Relaxed surfaces of Sn3PbNb4O12F4 (P2/c)

Miller indices refer to the conventional cell with roughly a = 23.6 Å, b = 5.0 Å, c = 5.6 Å, beta = 90.3°. A slab's termination, or an adsorbate's site, needn't be the most stable one. Unless it was free, the lattice is the bulk crystal's, which may come from another functional.

A (110) slab (24 F, 24 Nb, 72 O, 6 Pb and 18 Sn atoms), relaxed in r2SCAN+rVV10 with the first 94 atoms held:
144
Lattice="5.5378 0 0 0.3102 24.5662 0 0 0 32.9261" pbc="T T F"
O 5.134 0.473 11.935
F 3.497 9.129 11.941
Sn 4.019 6.612 12.196
O 3.525 2.804 12.303
Nb 2.144 19.521 12.33
O 2.366 0.388 12.353
F 5.12 11.314 12.386
O 5.582 16.196 12.634
O 2.139 5.275 12.713
O 0.756 2.677 12.926
Pb 1.54 10.067 12.92
O 3.97 18.524 13.006
Sn 4.464 22.344 12.951
O 2.813 16.11 13.056
F 0.337 7.58 13.22
O 2.586 20.988 13.427
Nb 0.935 0.619 13.484
O 4.908 5.111 13.516
Sn 4.598 13.531 13.606
O 1.201 18.398 13.624
Nb 4.467 3.33 13.934
O 0.803 23.407 13.92
F 3.106 7.431 13.951
F 2.742 12.239 14.169
Nb 1.381 16.341 14.187
O 5.355 20.83 14.201
O 4.647 1.272 14.497
Sn 1.25 6.139 14.515
O 0.94 14.559 14.605
Nb 4.913 19.051 14.636
O 3.572 23.249 14.693
F 5.511 12.09 14.9
O 1.878 1.147 15.114
O 3.035 3.561 15.065
Pb 4.308 9.603 15.2
O 5.092 16.994 15.194
Sn 1.695 21.892 15.169
O 3.709 14.396 15.408
O 0.266 3.475 15.487
F 0.728 8.356 15.734
Nb 3.704 0.15 15.79
O 2.323 16.867 15.817
O 3.483 19.282 15.768
Sn 1.829 13.059 15.925
F 2.351 10.541 16.18
O 0.714 19.197 16.185
Nb 1.698 2.82 16.437
Nb 4.15 15.872 16.489
F 3.497 8.15 16.747
O 5.445 24.061 16.741
Sn 4.019 5.633 17.001
O 3.525 1.825 17.109
Nb 2.144 18.542 17.136
F 5.12 10.335 17.192
O 2.676 23.976 17.159
O 5.582 15.217 17.439
O 2.139 4.295 17.519
O 0.756 1.698 17.732
Pb 1.54 9.088 17.726
O 3.97 17.545 17.812
Sn 4.464 21.365 17.757
O 2.813 15.131 17.861
F 0.337 6.601 18.026
O 2.586 20.009 18.233
O 4.908 4.132 18.322
Nb 1.246 24.206 18.29
Sn 4.598 12.552 18.411
O 1.201 17.419 18.43
Nb 4.467 2.351 18.739
O 0.803 22.427 18.726
F 3.106 6.452 18.757
F 2.742 11.26 18.975
Nb 1.381 15.361 18.992
O 5.355 19.851 19.006
O 4.647 0.293 19.302
Sn 1.25 5.16 19.321
O 0.94 13.58 19.41
Nb 4.913 18.072 19.442
O 3.572 22.27 19.499
F 5.511 11.111 19.706
O 1.878 0.167 19.92
O 3.035 2.582 19.87
Pb 4.308 8.624 20.006
O 5.092 16.014 20
Sn 1.695 20.913 19.975
O 3.709 13.417 20.213
O 0.266 2.496 20.292
F 0.728 7.377 20.54
O 2.323 15.887 20.623
O 3.483 18.303 20.573
Nb 4.014 23.737 20.596
Sn 1.829 12.08 20.73
F 2.351 9.562 20.985
O 0.714 18.218 20.991
O 4.114 4.247 8.012
Sn 2.657 5.858 8.372
O 4.58 20.342 8.78
F 4.011 7.212 8.904
Sn 2.948 21.906 9.211
F 3.775 12.729 9.275
O 4.749 1.685 9.541
Nb 4.21 3.491 9.651
O 3.703 23.705 9.974
O 2.476 2.372 10.227
Sn 2.264 13.673 10.216
O 2.904 4.851 10.28
O 5.171 17.653 10.276
Pb 4.377 10.45 10.363
Nb 4.609 19.456 10.351
O 0.209 4.157 10.601
O 3.644 15.171 10.682
F 0.918 9.552 10.847
Nb 3.664 0.735 10.869
O 2.864 18.306 10.908
O 3.257 20.759 10.995
O 0.571 20.09 11.374
F 2.529 11.874 11.459
Nb 4.115 16.67 11.623
Nb 1.769 3.734 11.654
Nb 1.733 2.021 21.303
Nb 4.079 14.957 21.272
F 3.319 6.817 21.467
O 5.588 23.167 21.552
O 2.901 22.498 21.931
O 2.984 0.385 22.018
F 4.93 9.14 22.08
Nb 2.184 17.956 22.058
O 2.204 3.52 22.244
O 5.639 14.535 22.325
Pb 1.472 8.241 22.563
O 2.944 13.84 22.646
Nb 1.55 23.801 22.575
O 0.677 1.038 22.65
Sn 3.584 5.018 22.71
O 3.372 16.319 22.7
O 2.455 19.553 22.952
Nb 1.638 15.2 23.276
O 1.099 17.006 23.385
F 2.073 5.963 23.651
Sn 3.21 21.352 23.716
F 1.837 11.479 24.022
O 1.578 22.915 24.146
Sn 3.191 12.833 24.554
O 1.734 14.444 24.914
